Relaxed surfaces of Pd3Zn23 (P-6)

Miller indices refer to the conventional cell with roughly a = 9.9 Å, c = 4.3 Å. A slab's termination, or an adsorbate's site, needn't be the most stable one. Unless it was free, the lattice is the bulk crystal's, which may come from another functional.

A (0001) slab (6 Pd and 46 Zn atoms), relaxed in RPBE with the first 26 atoms held:
52
Lattice="10.1137 0 0 -5.0568 8.7587 0 0 0 20.9864" pbc="T T F"
Zn 1.186 4.701 5.724
Zn -1.578 5.381 5.724
Zn 0.392 7.435 5.724
Zn 0 0 5.758
Zn 7.466 0.665 5.762
Zn 4.594 1.337 5.761
Zn 1.9 1.96 5.762
Zn 6.659 3.31 5.761
Zn 3.918 4.112 5.761
Zn 5.804 6.133 5.762
Pd -0.748 2.745 5.971
Pd 3.053 6.738 5.971
Pd -2.305 8.034 5.971
Zn 1.584 0.377 8.125
Zn 8.996 1.183 8.125
Zn 6.189 1.757 8.125
Zn 3.484 2.52 8.125
Zn 0.794 3.135 8.125
Zn -1.931 3.804 8.125
Zn 5.497 4.482 8.125
Zn 2.728 5.184 8.125
Zn 0 5.839 8.125
Zn -2.739 6.504 8.125
Zn 4.591 7.199 8.125
Zn 1.945 7.879 8.125
Zn -0.797 8.529 8.125
Zn 0 0 10.385
Zn 7.45 0.687 10.391
Zn 4.614 1.344 10.415
Zn 1.927 1.964 10.391
Pd -0.745 2.742 10.409
Zn 6.643 3.324 10.415
Zn 3.914 4.091 10.415
Zn 1.174 4.721 10.406
Zn -1.555 5.382 10.406
Zn 5.794 6.108 10.391
Pd 3.055 6.742 10.409
Zn 0.382 7.415 10.406
Pd -2.31 8.033 10.409
Zn 0.799 3.14 12.735
Zn -1.935 3.812 12.743
Zn 2.723 5.177 12.743
Zn -2.737 6.497 12.735
Zn 1.938 7.88 12.735
Zn -0.788 8.528 12.743
Zn 1.56 0.416 12.755
Zn 8.973 1.142 12.755
Zn 6.224 1.774 12.807
Zn 3.481 2.482 12.807
Zn 5.466 4.503 12.807
Zn 4.638 7.2 12.755
Zn 0 5.839 12.879

A (0001) slab (6 Pd and 46 Zn atoms), relaxed in RPBE with the first 26 atoms held:
52
Lattice="10.1137 0 0 -5.0568 8.7587 0 0 0 20.9864" pbc="T T F"
Zn 6.223 1.779 5.729
Zn 3.486 2.48 5.729
Zn 5.462 4.5 5.729
Zn 0 5.839 5.657
Zn 1.564 0.417 5.764
Zn 8.97 1.146 5.764
Zn 0.789 3.139 5.789
Zn -1.941 3.816 5.789
Zn 2.723 5.17 5.789
Zn -2.733 6.506 5.789
Zn 4.636 7.196 5.764
Zn 1.944 7.873 5.789
Zn -0.781 8.532 5.789
Zn 0 0 8.125
Zn 7.46 0.671 8.125
Zn 4.597 1.35 8.125
Zn 1.908 1.963 8.125
Pd -0.755 2.746 8.125
Zn 6.646 3.306 8.125
Zn 3.928 4.102 8.125
Zn 1.171 4.71 8.125
Zn -1.564 5.389 8.125
Zn 5.802 6.125 8.125
Pd 3.056 6.732 8.125
Zn 0.392 7.418 8.125
Pd -2.301 8.039 8.125
Zn 1.586 0.401 10.397
Zn 8.974 1.173 10.397
Zn 6.183 1.777 10.427
Zn 3.504 2.516 10.427
Zn 0.817 3.143 10.402
Zn -1.955 3.816 10.408
Zn 5.484 4.466 10.427
Zn 2.729 5.157 10.408
Zn -2.743 6.48 10.402
Zn 4.611 7.185 10.397
Zn 1.926 7.894 10.402
Zn -0.774 8.544 10.408
Zn 0 5.839 10.462
Pd -0.744 2.742 12.55
Pd 3.054 6.743 12.55
Pd -2.31 8.032 12.55
Zn 0 0 12.766
Zn 7.462 0.668 12.791
Zn 4.6 1.338 12.816
Zn 1.904 1.963 12.791
Zn 6.655 3.315 12.816
Zn 3.915 4.106 12.816
Zn 1.19 4.698 12.837
Zn -1.583 5.379 12.837
Zn 5.805 6.128 12.791
Zn 0.393 7.44 12.837

A (0001) slab with H added as an adsorbate (1 H, 6 Pd and 46 Zn atoms), relaxed in RPBE with the first 26 atoms held:
53
Lattice="10.1137 0 0 -5.0568 8.7587 0 0 0 20.9864" pbc="T T F"
Zn 6.223 1.779 5.729
Zn 3.486 2.48 5.729
Zn 5.462 4.5 5.729
Zn 0 5.839 5.657
Zn 1.564 0.417 5.764
Zn 8.97 1.146 5.764
Zn 0.789 3.139 5.789
Zn -1.941 3.816 5.789
Zn 2.723 5.17 5.789
Zn -2.733 6.506 5.789
Zn 4.636 7.196 5.764
Zn 1.944 7.873 5.789
Zn -0.781 8.532 5.789
Zn 0 0 8.125
Zn 7.46 0.671 8.125
Zn 4.597 1.35 8.125
Zn 1.908 1.963 8.125
Pd -0.755 2.746 8.125
Zn 6.646 3.306 8.125
Zn 3.928 4.102 8.125
Zn 1.171 4.71 8.125
Zn -1.564 5.389 8.125
Zn 5.802 6.125 8.125
Pd 3.056 6.732 8.125
Zn 0.392 7.418 8.125
Pd -2.301 8.039 8.125
Zn 1.568 0.409 10.431
Zn 0.83 3.14 10.38
Zn -2.752 6.496 10.416
Zn 4.609 7.183 10.415
Zn 1.944 7.912 10.429
Zn -0.762 8.529 10.44
Zn 8.972 1.187 10.464
Zn 6.181 1.778 10.489
Zn 3.493 2.508 10.527
Zn -1.95 3.809 10.452
Zn 5.502 4.472 10.487
Zn 2.731 5.15 10.462
Zn -0.002 5.834 10.521
Pd -0.658 2.822 12.616
Pd 3.062 6.755 12.593
Pd -2.302 8.034 12.584
Zn 1.974 1.842 12.849
Zn 5.056 8.705 12.806
Zn 7.501 0.681 12.865
Zn 4.637 1.347 12.918
Zn 6.722 3.313 12.899
Zn 3.965 4.144 12.881
Zn 1.215 4.86 12.907
Zn -1.614 5.424 12.868
Zn 5.821 6.139 12.86
Zn 0.394 7.49 12.909
H 0.772 3.114 13.615

A (0001) slab with H added as an adsorbate (1 H, 6 Pd and 46 Zn atoms), relaxed in RPBE with the first 26 atoms held:
53
Lattice="10.1137 0 0 -5.0568 8.7587 0 0 0 20.9864" pbc="T T F"
Zn 6.223 1.779 5.729
Zn 3.486 2.48 5.729
Zn 5.462 4.5 5.729
Zn 0 5.839 5.657
Zn 1.564 0.417 5.764
Zn 8.97 1.146 5.764
Zn 0.789 3.139 5.789
Zn -1.941 3.816 5.789
Zn 2.723 5.17 5.789
Zn -2.733 6.506 5.789
Zn 4.636 7.196 5.764
Zn 1.944 7.873 5.789
Zn -0.781 8.532 5.789
Zn 0 0 8.125
Zn 7.46 0.671 8.125
Zn 4.597 1.35 8.125
Zn 1.908 1.963 8.125
Pd -0.755 2.746 8.125
Zn 6.646 3.306 8.125
Zn 3.928 4.102 8.125
Zn 1.171 4.71 8.125
Zn -1.564 5.389 8.125
Zn 5.802 6.125 8.125
Pd 3.056 6.732 8.125
Zn 0.392 7.418 8.125
Pd -2.301 8.039 8.125
Zn 1.577 0.401 10.444
Zn 8.975 1.162 10.432
Zn 0.821 3.134 10.429
Zn 2.732 5.168 10.438
Zn -2.754 6.459 10.419
Zn 4.622 7.187 10.418
Zn 1.932 7.89 10.422
Zn -0.765 8.537 10.434
Zn 6.182 1.772 10.493
Zn 3.496 2.512 10.473
Zn -1.95 3.793 10.472
Zn 5.473 4.465 10.54
Zn -0.015 5.836 10.49
Pd -0.7 2.731 12.64
Pd 3.07 6.761 12.586
Pd -2.274 7.983 12.559
Zn 7.435 0.636 12.841
Zn 2.025 1.947 12.815
Zn 5.066 8.658 12.838
Zn 4.629 1.3 12.912
Zn 6.69 3.285 12.913
Zn 3.912 4.135 12.923
Zn 1.221 4.746 12.859
Zn -1.565 5.342 12.895
Zn 5.839 6.109 12.892
Zn 0.401 7.419 12.896
H 0.298 1.664 13.602

A (0001) slab with H added as an adsorbate (1 H, 6 Pd and 46 Zn atoms), relaxed in RPBE with the first 26 atoms held:
53
Lattice="10.1137 0 0 -5.0568 8.7587 0 0 0 20.9864" pbc="T T F"
Zn 1.186 4.701 5.724
Zn -1.578 5.381 5.724
Zn 0.392 7.435 5.724
Zn 0 0 5.758
Zn 7.466 0.665 5.762
Zn 4.594 1.337 5.761
Zn 1.9 1.96 5.762
Zn 6.659 3.31 5.761
Zn 3.918 4.112 5.761
Zn 5.804 6.133 5.762
Pd -0.748 2.745 5.971
Pd 3.053 6.738 5.971
Pd -2.305 8.034 5.971
Zn 1.584 0.377 8.125
Zn 8.996 1.183 8.125
Zn 6.189 1.757 8.125
Zn 3.484 2.52 8.125
Zn 0.794 3.135 8.125
Zn -1.931 3.804 8.125
Zn 5.497 4.482 8.125
Zn 2.728 5.184 8.125
Zn 0 5.839 8.125
Zn -2.739 6.504 8.125
Zn 4.591 7.199 8.125
Zn 1.945 7.879 8.125
Zn -0.797 8.529 8.125
Zn 0 0 10.352
Zn 7.441 0.683 10.417
Zn 1.928 1.974 10.417
Zn 1.187 4.734 10.437
Zn -1.551 5.363 10.437
Zn 5.802 6.102 10.417
Zn 0.363 7.42 10.437
Zn 4.625 1.353 10.497
Pd -0.739 2.729 10.481
Zn 6.63 3.329 10.497
Zn 3.916 4.077 10.497
Pd 3.063 6.754 10.481
Pd -2.324 8.035 10.481
Zn 1.716 0.487 12.75
Zn 8.834 1.243 12.75
Zn 0.815 3.188 12.758
Zn -1.926 3.845 12.839
Zn 2.69 5.169 12.839
Zn -2.704 6.458 12.758
Zn 4.62 7.029 12.75
Zn 1.888 7.871 12.758
Zn -0.764 8.504 12.839
Zn 6.188 1.776 12.967
Zn 3.501 2.512 12.967
Zn 5.482 4.471 12.967
Zn 0 5.839 12.953
H 0 0 13.377

A (0001) slab with H added as an adsorbate (1 H, 6 Pd and 46 Zn atoms), relaxed in RPBE with the first 26 atoms held:
53
Lattice="10.1137 0 0 -5.0568 8.7587 0 0 0 20.9864" pbc="T T F"
Zn 6.223 1.779 5.729
Zn 3.486 2.48 5.729
Zn 5.462 4.5 5.729
Zn 0 5.839 5.657
Zn 1.564 0.417 5.764
Zn 8.97 1.146 5.764
Zn 0.789 3.139 5.789
Zn -1.941 3.816 5.789
Zn 2.723 5.17 5.789
Zn -2.733 6.506 5.789
Zn 4.636 7.196 5.764
Zn 1.944 7.873 5.789
Zn -0.781 8.532 5.789
Zn 0 0 8.125
Zn 7.46 0.671 8.125
Zn 4.597 1.35 8.125
Zn 1.908 1.963 8.125
Pd -0.755 2.746 8.125
Zn 6.646 3.306 8.125
Zn 3.928 4.102 8.125
Zn 1.171 4.71 8.125
Zn -1.564 5.389 8.125
Zn 5.802 6.125 8.125
Pd 3.056 6.732 8.125
Zn 0.392 7.418 8.125
Pd -2.301 8.039 8.125
Zn 1.569 0.405 10.424
Zn 8.978 1.191 10.439
Zn 0.782 3.137 10.438
Zn -1.931 3.809 10.446
Zn 2.717 5.155 10.438
Zn -2.755 6.481 10.42
Zn 4.615 7.2 10.428
Zn 1.938 7.903 10.423
Zn -0.773 8.545 10.449
Zn 6.198 1.773 10.493
Zn 3.479 2.512 10.48
Zn 5.484 4.476 10.482
Zn -0.006 5.844 10.512
Pd 3.044 6.739 12.579
Pd -2.317 8.028 12.577
Pd -0.754 2.758 12.703
Zn 7.462 0.644 12.842
Zn 1.894 1.951 12.826
Zn 5.057 8.737 12.817
Zn 4.575 1.33 12.889
Zn 6.643 3.315 12.862
Zn 3.91 4.112 12.88
Zn 1.195 4.717 12.865
Zn -1.605 5.4 12.867
Zn 5.795 6.142 12.861
Zn 0.392 7.448 12.891
H -0.728 2.745 14.304

A (0001) slab with CO added as an adsorbate (1 C, 1 O, 6 Pd and 46 Zn atoms), relaxed in RPBE with the first 26 atoms held:
54
Lattice="10.1137 0 0 -5.0568 8.7587 0 0 0 20.9864" pbc="T T F"
Zn 6.223 1.779 5.729
Zn 3.486 2.48 5.729
Zn 5.462 4.5 5.729
Zn 0 5.839 5.657
Zn 1.564 0.417 5.764
Zn 8.97 1.146 5.764
Zn 0.789 3.139 5.789
Zn -1.941 3.816 5.789
Zn 2.723 5.17 5.789
Zn -2.733 6.506 5.789
Zn 4.636 7.196 5.764
Zn 1.944 7.873 5.789
Zn -0.781 8.532 5.789
Zn 0 0 8.125
Zn 7.46 0.671 8.125
Zn 4.597 1.35 8.125
Zn 1.908 1.963 8.125
Pd -0.755 2.746 8.125
Zn 6.646 3.306 8.125
Zn 3.928 4.102 8.125
Zn 1.171 4.71 8.125
Zn -1.564 5.389 8.125
Zn 5.802 6.125 8.125
Pd 3.056 6.732 8.125
Zn 0.392 7.418 8.125
Pd -2.301 8.039 8.125
Zn 1.572 0.405 10.39
Zn 6.185 1.77 10.443
Zn 3.491 2.519 10.437
Zn 5.487 4.482 10.432
Zn 2.735 5.153 10.411
Zn 0.004 5.851 10.45
Zn -2.755 6.485 10.4
Zn 4.619 7.193 10.396
Zn 1.94 7.897 10.397
Zn -0.772 8.554 10.426
Zn 8.979 1.196 10.477
Zn 0.775 3.128 10.481
Zn -1.918 3.796 10.498
Pd 3.069 6.748 12.558
Pd -2.313 8.049 12.559
Zn 1.966 1.933 12.749
Zn 5.075 8.703 12.749
Zn 7.41 0.617 12.762
Zn 6.581 3.339 12.779
Zn 1.233 4.759 12.783
Zn -1.61 5.448 12.784
Zn 5.799 6.129 12.835
Zn 4.617 1.32 12.864
Pd -0.743 2.768 12.855
Zn 3.908 4.117 12.852
Zn 0.386 7.427 12.856
C -0.737 2.7 14.797
O -0.733 2.681 15.952
